Relaxed surfaces of TlHf4Nb8Si12Sb8Te4 (I4/mmm)

Miller indices refer to the conventional cell with roughly a = 3.6 Å, c = 108.8 Å. A slab's termination, or an adsorbate's site, needn't be the most stable one. Unless it was free, the lattice is the bulk crystal's, which may come from another functional.

A (001) slab (4 Hf, 8 Nb, 8 Sb, 12 Si, 4 Te and 1 Tl atoms), relaxed in r2SCAN+rVV10:
37
Lattice="3.6469 0 0 0 3.6469 0 0 0 66.6259" pbc="T T F"
Te 0 0 7.475
Hf 1.823 1.823 8.889
Si 1.823 0 10.962
Si 0 1.823 10.962
Nb 0 0 12.943
Sb 1.823 1.823 14.128
Sb 0 0 16.015
Nb 1.823 1.823 17.207
Si 1.823 0 19.167
Si 0 1.823 19.167
Nb 0 0 21.129
Sb 1.823 1.823 22.317
Sb 0 0 24.208
Nb 1.823 1.823 25.397
Si 1.823 0 27.376
Si 0 1.823 27.376
Hf 0 0 29.427
Te 1.823 1.823 30.845
Tl 0 0 33.313
Te 1.823 1.823 35.781
Hf 0 0 37.199
Si 1.823 0 39.25
Si 0 1.823 39.25
Nb 1.823 1.823 41.229
Sb 0 0 42.418
Sb 1.823 1.823 44.309
Nb 0 0 45.497
Si 1.823 0 47.459
Si 0 1.823 47.459
Nb 1.823 1.823 49.419
Sb 0 0 50.611
Sb 1.823 1.823 52.498
Nb 0 0 53.683
Si 1.823 0 55.664
Si 0 1.823 55.664
Hf 1.823 1.823 57.737
Te 0 0 59.15

A (1 0 13) slab (16 Hf, 32 Nb, 32 Sb, 48 Si, 16 Te and 4 Tl atoms, net moment 1.9 μB), relaxed in r2SCAN+rVV10 with the first 78 atoms held:
148
Lattice="3.6469 0 0 -1.8235 59.6155 0 0 0 30.8034" pbc="T T F"
Sb 0 22.439 11.81
Si 0 27.786 12.14
Si 0 36.766 12.057
Si 0 18.81 12.225
Hf 1.823 10.079 12.416
Nb 1.823 1 12.456
Nb 0 5.636 12.478
Nb 0 51.654 12.547
Hf 1.823 47.231 12.617
Nb 1.823 56.292 12.57
Nb 1.823 29.585 12.92
Nb 0 34.224 12.943
Hf 1.823 38.647 12.872
Nb 1.823 20.626 13.012
Nb 0 25.262 13.034
Hf 0 16.183 13.074
Si 1.823 7.452 13.265
Si 0 58.092 13.35
Si 0 49.112 13.433
Sb 1.823 3.824 13.679
Si 1.823 36.041 13.73
Te 0 45.203 13.726
Si 1.823 27.061 13.813
Sb 0 54.477 13.77
Si 1.823 18.085 13.898
Sb 1.823 32.41 14.144
Te 1.823 14.179 14.192
Sb 1.823 23.444 14.233
Tl 1.823 42.214 14.418
Sb 0 1.368 14.603
Te 0 10.633 14.643
Sb 1.823 52.018 14.692
Si 0 6.727 14.938
Si 1.823 57.367 15.023
Sb 0 29.95 15.065
Te 0 39.225 15.11
Si 1.823 48.387 15.106
Sb 0 20.989 15.156
Si 0 35.316 15.403
Si 0 26.335 15.486
Si 0 17.36 15.571
Nb 0 4.186 15.824
Hf 1.823 8.629 15.762
Nb 0 59.166 15.802
Nb 0 50.204 15.893
Nb 1.823 54.842 15.916
Hf 1.823 45.78 15.963
Hf 1.823 37.197 16.218
Nb 1.823 28.135 16.266
Nb 0 32.774 16.289
Hf 0 14.733 16.42
Nb 1.823 19.176 16.358
Nb 0 23.812 16.38
Si 1.823 6.002 16.611
Si 0 56.642 16.696
Si 0 47.662 16.779
Sb 1.823 2.373 17.026
Si 1.823 34.591 17.076
Te 0 43.752 17.072
Sb 0 53.027 17.117
Si 1.823 16.635 17.244
Si 1.823 25.61 17.159
Te 1.823 12.729 17.539
Sb 1.823 30.959 17.49
Sb 1.823 21.994 17.579
Tl 1.823 40.764 17.764
Sb 1.823 59.534 17.949
Te 0 9.183 17.989
Sb 1.823 50.568 18.038
Si 0 5.277 18.284
Sb 0 28.5 18.411
Si 1.823 55.917 18.369
Sb 0 19.539 18.502
Te 0 37.775 18.456
Si 1.823 46.937 18.452
Si 0 33.866 18.749
Si 0 24.885 18.832
Si 0 15.91 18.917
Te 1.823 18.309 7.556
Sb 1.823 55.011 7.933
Sb 0 32.97 8.304
Sb 0 24.007 8.398
Si 0 0.616 8.508
Si 1.823 51.213 8.524
Si 0 29.19 8.91
Si 0 20.255 9.034
Nb 1.823 2.333 9.234
Nb 0 53.097 9.244
Nb 1.823 57.705 9.289
Hf 1.823 48.71 9.475
Nb 1.823 31.036 9.612
Hf 0 17.682 9.738
Nb 1.823 22.104 9.679
Nb 0 26.707 9.76
Nb 0 35.629 9.754
Si 0 59.498 10.007
Si 0 50.604 10.101
Sb 1.823 5.226 10.212
Te 0 46.598 10.237
Sb 0 55.864 10.333
Si 1.823 28.498 10.445
Si 1.823 37.322 10.464
Si 1.823 19.549 10.616
Sb 1.823 33.794 10.721
Te 1.823 15.63 10.761
Sb 1.823 24.859 10.805
Te 0 11.664 10.874
Tl 1.823 43.233 11.078
Sb 0 2.916 11.227
Sb 1.823 53.481 11.344
Si 0 8.123 11.75
Sb 0 31.404 11.713
Te 0 40.586 11.654
Si 1.823 58.809 11.683
Si 1.823 49.861 11.829
Nb 0 2.725 19.14
Hf 1.823 7.181 19.126
Nb 0 48.736 19.134
Nb 1.823 53.376 19.204
Nb 0 57.727 19.161
Hf 1.823 44.325 19.293
Nb 1.823 26.675 19.52
Hf 0 13.47 19.586
Nb 1.823 17.72 19.611
Nb 0 31.276 19.591
Hf 1.823 35.754 19.585
Nb 0 22.331 19.669
Si 1.823 4.507 19.872
Si 0 55.172 19.915
Si 0 46.3 20.026
Sb 1.823 0.822 20.406
Si 1.823 24.188 20.37
Si 1.823 33.085 20.374
Si 1.823 15.227 20.497
Sb 0 51.43 20.508
Te 0 42.425 20.569
Sb 1.823 29.363 20.857
Sb 1.823 20.395 20.954
Tl 1.823 39.685 21.085
Sb 1.823 58.127 21.422
Te 0 7.847 21.491
Si 0 3.818 21.571
Te 0 36.405 21.931
Si 0 32.484 21.984
Hf 1.823 5.73 22.171
Nb 0 1.427 22.389
Hf 1.823 34.295 22.612
Si 1.823 3.179 23.129

A (109) slab (12 Hf, 24 Nb, 24 Sb, 36 Si, 12 Te and 3 Tl atoms, net moment 5.1 μB), relaxed in r2SCAN+rVV10 with the first 49 atoms held:
111
Lattice="3.6469 0 0 -1.8235 57.1088 0 0 0 27.6885" pbc="T T F"
Sb 1.823 11.56 11.697
Te 0 18.436 11.856
Si 1.823 6.212 11.996
Si 0 25.225 11.989
Nb 0 31.728 12.036
Nb 0 56.832 11.953
Sb 1.823 38.956 12.301
Te 0 45.838 12.462
Hf 1.823 52.448 12.542
Si 0 14.592 12.607
Nb 1.823 27.121 12.558
Si 1.823 33.605 12.6
Sb 1.823 2.671 12.838
Sb 0 9.23 12.902
Hf 0 22.716 13.14
Si 0 54.412 13.131
Hf 1.823 16.577 13.202
Si 0 41.989 13.212
Sb 1.823 30.062 13.441
Sb 0 36.621 13.505
Si 0 5.688 13.743
Si 1.823 24.701 13.736
Nb 0 12.171 13.784
Hf 1.823 43.954 13.801
Te 0 50.564 13.88
Sb 0 0.337 14.041
Nb 1.823 7.565 14.306
Si 0 33.081 14.346
Si 1.823 14.068 14.353
Nb 0 39.569 14.389
Te 1.823 20.856 14.486
Sb 0 27.732 14.645
Nb 0 3.285 14.926
Nb 1.823 34.96 14.91
Tl 1.823 47.677 14.918
Si 1.823 53.888 14.878
Si 1.823 41.465 14.958
Sb 1.823 10.512 15.19
Te 0 17.388 15.349
Nb 0 55.784 15.446
Si 1.823 5.164 15.489
Si 0 24.177 15.482
Nb 0 30.68 15.53
Sb 1.823 37.908 15.794
Te 0 44.79 15.955
Hf 1.823 51.4 16.035
Si 0 13.544 16.1
Nb 1.823 26.073 16.051
Si 1.823 32.557 16.093
Te 1.823 24.162 7.416
Sb 0 29.97 7.577
Si 0 26.294 8.645
Nb 0 32.789 8.702
Nb 1.823 28.208 9.056
Si 1.823 34.548 9.221
Sb 0 10.419 9.366
Hf 0 23.822 9.652
Si 0 42.975 9.831
Sb 1.823 31.069 9.881
Sb 0 37.806 9.97
Si 1.823 25.785 10.303
Te 0 51.903 10.337
Si 0 6.718 10.386
Nb 0 13.212 10.442
Sb 0 1.537 10.487
Hf 1.823 44.798 10.506
Tl 1.823 49.352 10.836
Nb 1.823 8.638 10.856
Te 1.823 21.911 10.918
Si 0 34.154 10.869
Si 1.823 14.974 10.964
Nb 0 40.606 10.992
Sb 0 28.796 11.136
Nb 1.823 36.06 11.437
Nb 0 4.345 11.512
Si 1.823 42.431 11.467
Si 1.823 54.968 11.523
Sb 1.823 1.621 16.331
Hf 0 21.825 16.442
Sb 0 8.235 16.491
Si 0 53.41 16.599
Hf 1.823 15.556 16.697
Si 0 40.916 16.709
Sb 1.823 28.913 16.995
Si 1.823 23.671 17.145
Sb 0 35.634 17.073
Si 0 4.651 17.258
Nb 0 11.086 17.261
Hf 1.823 42.901 17.359
Te 0 49.416 17.435
Sb 1.823 56.482 17.596
Nb 1.823 6.508 17.731
Si 0 32.167 17.741
Si 1.823 12.98 17.814
Nb 0 38.506 17.839
Nb 1.823 33.92 18.262
Si 1.823 40.36 18.319
Nb 0 2.229 18.376
Si 1.823 52.952 18.351
Sb 1.823 9.356 18.776
Nb 0 54.781 18.845
Si 1.823 4.143 18.863
Te 0 16.451 18.979
Tl 1.823 46.009 19.014
Hf 1.823 50.583 19.304
Sb 1.823 36.733 19.381
Si 0 12.556 19.494
Te 0 43.463 19.545
Sb 1.823 0.471 19.907
Hf 1.823 14.448 19.894
Si 0 52.413 19.987

A (109) slab (12 Hf, 24 Nb, 24 Sb, 36 Si, 12 Te and 3 Tl atoms, net moment 3.7 μB), relaxed in r2SCAN+rVV10 with the first 49 atoms held:
111
Lattice="3.6469 0 0 -1.8235 57.1088 0 0 0 27.6885" pbc="T T F"
Sb 1.823 11.56 11.697
Te 0 18.436 11.856
Si 1.823 6.212 11.996
Si 0 25.225 11.989
Nb 0 31.728 12.036
Nb 0 56.832 11.953
Sb 1.823 38.956 12.301
Te 0 45.838 12.462
Hf 1.823 52.448 12.542
Si 0 14.592 12.607
Nb 1.823 27.121 12.558
Si 1.823 33.605 12.6
Sb 1.823 2.671 12.838
Sb 0 9.23 12.902
Hf 0 22.716 13.14
Si 0 54.412 13.131
Hf 1.823 16.577 13.202
Si 0 41.989 13.212
Sb 1.823 30.062 13.441
Sb 0 36.621 13.505
Si 0 5.688 13.743
Si 1.823 24.701 13.736
Nb 0 12.171 13.784
Hf 1.823 43.954 13.801
Te 0 50.564 13.88
Sb 0 0.337 14.041
Nb 1.823 7.565 14.306
Si 0 33.081 14.346
Si 1.823 14.068 14.353
Nb 0 39.569 14.389
Te 1.823 20.856 14.486
Sb 0 27.732 14.645
Nb 0 3.285 14.926
Nb 1.823 34.96 14.91
Tl 1.823 47.677 14.918
Si 1.823 53.888 14.878
Si 1.823 41.465 14.958
Sb 1.823 10.512 15.19
Te 0 17.388 15.349
Nb 0 55.784 15.446
Si 1.823 5.164 15.489
Si 0 24.177 15.482
Nb 0 30.68 15.53
Sb 1.823 37.908 15.794
Te 0 44.79 15.955
Hf 1.823 51.4 16.035
Si 0 13.544 16.1
Nb 1.823 26.073 16.051
Si 1.823 32.557 16.093
Te 1.823 23.993 7.44
Si 0 26.345 8.687
Nb 1.823 28.1 9.191
Sb 0 10.42 9.364
Hf 0 23.779 9.651
Si 0 42.972 9.834
Sb 1.823 31.032 9.864
Sb 0 37.81 9.963
Si 1.823 25.771 10.3
Te 0 51.902 10.337
Si 0 6.719 10.387
Nb 0 13.213 10.443
Sb 0 1.537 10.489
Hf 1.823 44.796 10.508
Tl 1.823 49.351 10.835
Nb 1.823 8.638 10.857
Te 1.823 21.889 10.945
Si 1.823 14.974 10.963
Si 0 34.165 10.977
Nb 0 40.601 10.984
Sb 0 28.874 11.122
Nb 0 4.344 11.511
Nb 1.823 36.028 11.467
Si 1.823 42.429 11.468
Si 1.823 54.968 11.523
Sb 1.823 1.621 16.329
Hf 0 21.817 16.443
Sb 0 8.234 16.492
Si 0 53.41 16.599
Hf 1.823 15.556 16.697
Si 0 40.913 16.712
Sb 1.823 28.912 16.953
Si 1.823 23.628 17.135
Sb 0 35.631 17.082
Si 0 4.653 17.257
Nb 0 11.086 17.262
Hf 1.823 42.901 17.362
Te 0 49.415 17.434
Sb 1.823 56.481 17.596
Nb 1.823 6.508 17.732
Si 1.823 12.981 17.813
Si 0 32.058 17.83
Nb 0 38.5 17.833
Sb 0 26.738 18.249
Nb 1.823 33.925 18.34
Si 1.823 40.36 18.32
Nb 0 2.229 18.376
Si 1.823 52.952 18.351
Sb 1.823 9.356 18.775
Nb 0 54.781 18.845
Si 1.823 4.142 18.861
Nb 0 29.708 18.878
Te 0 16.452 18.979
Tl 1.823 46.016 19.018
Hf 1.823 50.582 19.303
Si 1.823 31.496 19.39
Sb 1.823 36.735 19.378
Si 0 12.557 19.494
Te 0 43.47 19.545
Sb 1.823 0.47 19.905
Hf 1.823 14.45 19.894
Si 0 52.413 19.987

A (109) slab (12 Hf, 24 Nb, 24 Sb, 36 Si, 12 Te and 3 Tl atoms, net moment 3.2 μB), relaxed in r2SCAN+rVV10 with the first 41 atoms held:
111
Lattice="3.6469 0 0 -1.8235 57.1088 0 0 0 25.5414" pbc="T T F"
Si 1.823 2.543 10.984
Hf 0 27.956 10.993
Hf 1.823 21.817 11.055
Si 0 47.23 11.064
Sb 1.823 35.303 11.294
Sb 0 41.861 11.358
Si 0 10.928 11.596
Nb 0 17.412 11.637
Si 1.823 29.941 11.589
Hf 1.823 49.194 11.654
Te 0 55.804 11.733
Sb 0 5.577 11.894
Nb 1.823 12.805 12.159
Si 1.823 19.308 12.206
Si 0 38.321 12.199
Nb 0 44.809 12.242
Te 1.823 26.097 12.339
Sb 0 32.972 12.498
Si 0 2.019 12.73
Nb 0 8.525 12.779
Nb 1.823 40.2 12.763
Si 1.823 46.706 12.811
Tl 1.823 52.917 12.771
Sb 1.823 15.752 13.043
Te 0 22.628 13.202
Nb 1.823 3.915 13.299
Si 1.823 10.404 13.342
Si 0 29.417 13.335
Nb 0 35.92 13.382
Sb 1.823 43.148 13.647
Te 0 50.03 13.808
Nb 1.823 31.313 13.904
Si 1.823 37.797 13.946
Hf 1.823 56.64 13.888
Si 0 18.784 13.953
Sb 1.823 6.863 14.184
Sb 0 13.422 14.248
Si 1.823 1.495 14.477
Hf 1.823 20.769 14.548
Hf 0 26.908 14.486
Si 0 46.181 14.558
Sb 1.823 37.552 7.651
Si 0 48.192 7.691
Hf 0 29.035 7.815
Sb 0 43.021 7.765
Te 1.823 -0.004 8.145
Si 1.823 30.937 8.201
Sb 0 6.735 8.321
Si 0 11.967 8.275
Nb 0 18.509 8.348
Hf 1.823 50.024 8.373
Te 1.823 27.037 8.72
Tl 1.823 54.558 8.665
Nb 1.823 13.733 8.811
Si 1.823 20.237 8.834
Si 0 39.367 8.847
Nb 0 45.82 8.839
Sb 0 34.108 8.921
Te 0 23.175 9.314
Nb 1.823 41.26 9.283
Si 1.823 47.654 9.326
Si 0 3.11 9.375
Nb 0 9.544 9.355
Sb 1.823 16.676 9.365
Nb 1.823 4.967 9.863
Si 1.823 11.399 9.862
Si 0 30.528 9.879
Nb 0 37.01 9.914
Sb 1.823 44.111 10.086
Hf 0 0.568 10.329
Te 0 51.179 10.254
Nb 1.823 32.431 10.43
Si 0 19.806 10.501
Si 1.823 38.85 10.521
Sb 1.823 7.842 10.611
Sb 0 14.504 10.771
Sb 1.823 34.22 14.77
Sb 0 40.883 14.93
Si 0 9.875 15.02
Si 1.823 28.919 15.041
Nb 0 16.294 15.112
Hf 1.823 48.156 15.212
Te 0 54.655 15.288
Sb 0 4.614 15.455
Nb 1.823 11.715 15.628
Si 1.823 18.196 15.662
Si 0 37.326 15.679
Nb 0 43.757 15.679
Si 0 1.071 16.215
Te 1.823 25.55 16.227
Sb 0 32.048 16.177
Nb 1.823 39.181 16.187
Si 1.823 45.615 16.166
Nb 0 7.465 16.259
Sb 1.823 14.616 16.62
Nb 1.823 2.904 16.702
Si 1.823 9.358 16.694
Si 0 28.488 16.708
Nb 0 34.992 16.73
Te 0 21.688 16.821
Tl 1.823 51.275 16.877
Nb 1.823 30.216 17.194
Sb 1.823 41.99 17.22
Hf 1.823 55.809 17.168
Si 0 17.787 17.34
Si 1.823 36.758 17.266
Te 0 48.728 17.396
Hf 1.823 19.69 17.726
Sb 1.823 5.704 17.776
Si 1.823 0.532 17.851
Sb 0 11.172 17.89

A (103) slab (12 Hf, 24 Nb, 24 Sb, 36 Si, 12 Te and 3 Tl atoms, net moment 0.7 μB), relaxed in r2SCAN+rVV10 with the first 44 atoms held:
111
Lattice="3.6469 0 0 -1.8235 54.9728 0 0 0 27.05" pbc="T T F"
Nb 1.823 33.256 11.326
Sb 0 16.121 11.445
Sb 1.823 36.311 11.631
Te 1.823 1.185 11.784
Nb 0 19.177 11.75
Si 1.823 21.146 11.947
Si 0 39.447 11.945
Si 0 4.638 12.129
Nb 1.823 41.399 12.14
Nb 1.823 6.608 12.326
Te 0 24.596 12.292
Sb 1.823 44.461 12.446
Sb 1.823 9.67 12.632
Hf 0 29.042 12.737
Si 0 47.613 12.762
Si 0 12.804 12.946
Si 1.823 31.104 12.943
Hf 1.823 49.653 12.966
Nb 1.823 14.754 13.141
Sb 0 34.253 13.258
Sb 1.823 17.816 13.447
Tl 1.823 53.521 13.353
Nb 0 37.315 13.564
Hf 0 2.416 13.739
Si 0 20.965 13.762
Si 1.823 39.265 13.759
Si 1.823 4.457 13.943
Hf 1.823 23.028 13.968
Sb 0 42.399 14.073
Sb 0 7.608 14.259
Te 1.823 27.473 14.413
Nb 0 45.462 14.379
Nb 0 10.671 14.565
Si 1.823 47.432 14.576
Si 1.823 12.623 14.76
Si 0 30.923 14.758
Te 0 50.885 14.921
Nb 1.823 32.893 14.955
Sb 0 15.758 15.074
Sb 1.823 35.948 15.26
Te 1.823 0.822 15.412
Nb 0 18.814 15.379
Si 1.823 20.784 15.576
Si 0 39.084 15.574
Si 0 31.636 7.67
Nb 1.823 33.529 7.838
Sb 1.823 36.582 7.903
Te 1.823 1.853 8.015
Si 0 39.887 8.481
Si 0 5.132 8.676
Nb 1.823 41.698 8.662
Sb 1.823 44.732 8.711
Nb 1.823 6.931 8.842
Sb 1.823 9.944 8.925
Tl 1.823 54.399 8.936
Si 0 47.999 9.246
Hf 0 29.494 9.334
Si 1.823 31.496 9.345
Si 0 13.253 9.494
Sb 0 34.687 9.561
Hf 1.823 49.889 9.555
Nb 1.823 15.06 9.657
Sb 1.823 18.054 9.763
Nb 0 37.635 9.927
Hf 0 2.764 10.075
Si 1.823 39.61 10.139
Si 0 21.373 10.229
Si 1.823 4.84 10.329
Sb 0 42.851 10.398
Sb 0 8.051 10.585
Hf 1.823 23.276 10.553
Te 1.823 27.708 10.627
Nb 0 45.787 10.752
Nb 0 11.003 10.933
Si 1.823 47.743 10.953
Si 1.823 12.967 11.142
Si 0 31.341 11.187
Te 0 51.339 11.224
Si 0 4.331 15.751
Nb 1.823 41.059 15.774
Nb 1.823 6.284 15.953
Te 0 24.276 15.955
Sb 1.823 44.015 16.119
Sb 1.823 9.22 16.307
Hf 0 28.671 16.368
Si 1.823 30.739 16.401
Si 0 47.231 16.377
Si 0 12.456 16.567
Hf 1.823 49.308 16.629
Nb 1.823 14.431 16.777
Sb 0 34.025 16.936
Sb 1.823 17.389 17.127
Nb 0 37.004 17.056
Hf 0 2.191 17.159
Si 1.823 38.814 17.222
Si 0 20.59 17.336
Si 1.823 4.075 17.461
Hf 1.823 22.675 17.59
Tl 1.823 52.657 17.728
Sb 0 42.122 17.78
Nb 0 45.138 17.862
Sb 0 7.338 17.996
Nb 0 10.369 18.044
Si 1.823 46.941 18.03
Si 1.823 12.183 18.227
Te 1.823 27.615 18.304
Te 0 50.24 18.681
Sb 0 15.512 18.775
Nb 0 18.522 18.873
Si 1.823 20.343 19.032
Te 0 22.9 19.795

A (103) slab (12 Hf, 24 Nb, 24 Sb, 36 Si, 12 Te and 3 Tl atoms, net moment 3.4 μB), relaxed in r2SCAN+rVV10 with the first 49 atoms held:
111
Lattice="3.6469 0 0 -1.8235 54.9728 0 0 0 28.071" pbc="T T F"
Sb 0 34.979 11.65
Tl 1.823 54.247 11.744
Sb 1.823 18.542 11.839
Nb 0 38.041 11.956
Hf 0 3.142 12.131
Si 0 21.691 12.154
Si 1.823 39.991 12.151
Si 1.823 5.182 12.335
Hf 1.823 23.753 12.36
Sb 0 43.125 12.465
Sb 0 8.334 12.65
Te 1.823 28.199 12.805
Nb 0 46.187 12.771
Nb 0 11.396 12.957
Si 1.823 48.157 12.968
Si 0 31.649 13.15
Si 1.823 13.348 13.152
Nb 1.823 33.619 13.347
Te 0 51.611 13.313
Sb 0 16.484 13.465
Sb 1.823 36.674 13.652
Te 1.823 1.548 13.804
Nb 0 19.54 13.771
Si 1.823 21.509 13.968
Si 0 39.81 13.966
Si 0 5.001 14.15
Nb 1.823 41.762 14.161
Nb 1.823 6.971 14.347
Te 0 24.959 14.313
Sb 1.823 44.824 14.467
Sb 1.823 10.033 14.653
Hf 0 29.405 14.758
Si 0 47.976 14.782
Si 0 13.167 14.966
Si 1.823 31.467 14.964
Hf 1.823 50.016 14.986
Nb 1.823 15.117 15.161
Sb 0 34.616 15.279
Tl 1.823 53.884 15.373
Sb 1.823 18.179 15.468
Nb 0 37.678 15.585
Hf 0 2.779 15.76
Si 0 21.328 15.782
Si 1.823 39.628 15.78
Si 1.823 4.819 15.964
Hf 1.823 23.391 15.989
Sb 0 42.762 16.094
Sb 0 7.971 16.279
Nb 0 45.824 16.4
Hf 0 30.21 7.844
Si 1.823 32.193 7.859
Hf 0 3.594 8.761
Si 1.823 5.509 8.82
Sb 0 8.811 8.936
Te 1.823 28.409 9.09
Nb 0 11.795 9.489
Si 0 32.063 9.587
Si 1.823 13.608 9.671
Sb 0 16.997 9.824
Nb 1.823 33.938 9.832
Sb 1.823 36.95 9.939
Te 1.823 1.821 10.085
Nb 0 19.938 10.29
Te 0 24.694 10.361
Si 0 5.422 10.543
Si 1.823 21.743 10.47
Si 0 40.275 10.505
Nb 1.823 7.374 10.728
Nb 1.823 42.081 10.668
Sb 1.823 45.07 10.781
Sb 1.823 10.323 10.962
Hf 0 29.727 11.152
Si 0 48.385 11.271
Si 0 13.549 11.352
Si 1.823 31.824 11.382
Nb 1.823 15.529 11.536
Hf 1.823 50.301 11.503
Nb 0 10.987 16.582
Si 1.823 47.785 16.584
Si 0 31.324 16.661
Si 1.823 12.966 16.765
Te 1.823 28.658 16.849
Nb 1.823 33.26 16.973
Te 0 51.237 16.95
Sb 0 16.185 17.155
Sb 1.823 36.236 17.318
Te 1.823 1.18 17.392
Nb 0 19.131 17.397
Si 0 4.787 17.631
Si 1.823 21.092 17.575
Si 0 39.459 17.587
Nb 1.823 6.586 17.828
Nb 1.823 41.428 17.791
Te 0 24.726 18.041
Sb 1.823 44.376 18.141
Sb 1.823 9.529 18.307
Si 0 12.91 18.439
Si 0 47.598 18.4
Nb 1.823 14.716 18.637
Hf 1.823 49.674 18.678
Sb 0 34.337 19.013
Nb 0 37.369 19.068
Sb 1.823 17.697 19.176
Si 0 21.001 19.31
Hf 1.823 22.944 19.324
Si 1.823 39.192 19.263
Tl 1.823 53.176 19.539
Sb 0 42.479 19.804
Nb 0 45.498 19.881
Si 1.823 47.304 20.051
Te 0 50.682 20.669

A (107) slab (12 Hf, 24 Nb, 24 Sb, 36 Si, 12 Te and 3 Tl atoms, net moment 0.6 μB), relaxed in r2SCAN+rVV10 with the first 57 atoms held:
111
Lattice="3.6469 0 0 -1.8235 56.1695 0 0 0 29.0907" pbc="T T F"
Nb 0 14.861 11.791
Te 0 47.551 11.929
Te 1.823 23.573 11.951
Si 0 56.151 12.064
Si 0 8.388 12.153
Si 1.823 16.789 12.241
Sb 1.823 40.673 12.197
Nb 0 33.442 12.382
Nb 1.823 10.296 12.598
Si 0 26.949 12.739
Sb 0 3.065 12.783
Si 1.823 35.351 12.827
Si 0 43.757 12.916
Te 0 20.165 13.029
Te 0 52.356 13.051
Nb 1.823 28.877 13.189
Sb 1.823 13.293 13.297
Hf 1.823 45.754 13.382
Nb 0 6.063 13.483
Sb 0 38.418 13.543
Si 1.823 55.736 13.839
Si 1.823 7.973 13.929
Sb 1.823 31.868 13.887
Si 0 16.375 14.017
Hf 0 24.516 14.044
Nb 0 41.415 14.242
Nb 1.823 1.495 14.289
Tl 1.823 49.539 14.266
Hf 1.823 18.393 14.488
Si 1.823 26.535 14.515
Sb 0 11.042 14.645
Si 0 34.936 14.603
Si 1.823 43.343 14.692
Sb 1.823 4.492 14.989
Nb 1.823 36.847 15.049
Hf 1.823 53.325 15.149
Sb 0 29.617 15.234
Nb 0 14.033 15.342
Te 1.823 22.744 15.503
Te 0 46.723 15.481
Si 0 55.322 15.615
Si 0 7.559 15.704
Sb 1.823 39.844 15.748
Si 1.823 15.96 15.792
Nb 0 32.613 15.933
Nb 1.823 9.467 16.15
Sb 0 2.237 16.335
Si 0 26.12 16.291
Si 1.823 34.522 16.379
Si 0 42.928 16.468
Te 0 19.336 16.58
Te 0 51.528 16.602
Nb 1.823 28.048 16.741
Sb 1.823 12.464 16.849
Hf 1.823 44.925 16.934
Nb 0 5.234 17.034
Sb 0 37.589 17.095
Si 0 36.603 7.693
Sb 0 31.379 8.051
Nb 1.823 38.421 8.088
Te 0 48.136 8.158
Te 1.823 25.572 8.258
Sb 1.823 41.427 8.521
Nb 0 34.255 8.907
Sb 0 4.009 9.14
Si 0 27.778 9.348
Si 1.823 36.151 9.297
Te 0 53.383 9.397
Si 0 44.57 9.496
Nb 1.823 29.723 9.636
Hf 1.823 46.614 9.792
Sb 0 39.342 9.956
Tl 1.823 50.517 10.013
Nb 0 6.887 10.074
Sb 1.823 32.638 10.266
Si 0 0.45 10.431
Si 1.823 8.665 10.482
Hf 0 25.386 10.514
Nb 0 42.228 10.683
Nb 1.823 2.333 10.781
Si 1.823 27.387 11.03
Sb 0 11.978 11.07
Si 0 35.764 11.07
Si 1.823 44.17 11.122
Sb 1.823 5.255 11.371
Nb 1.823 37.682 11.502
Hf 1.823 54.121 11.498
Sb 0 30.455 11.667
Hf 0 23.832 17.39
Si 1.823 54.99 17.39
Si 1.823 7.151 17.478
Si 0 15.545 17.538
Sb 1.823 30.911 17.523
Nb 0 40.66 17.647
Nb 1.823 0.68 17.749
Hf 1.823 17.588 18.033
Si 1.823 25.721 17.983
Si 1.823 42.486 18.088
Sb 0 10.28 18.267
Hf 1.823 52.678 18.489
Sb 1.823 3.551 18.589
Tl 1.823 47.391 18.797
Nb 0 13.172 18.872
Si 0 6.88 19.133
Si 0 54.551 19.055
Si 1.823 15.093 19.3
Nb 1.823 8.645 19.555
Te 0 18.62 20.255
Sb 1.823 11.533 20.467
Si 0 14.769 21.008
Hf 1.823 16.681 21.29
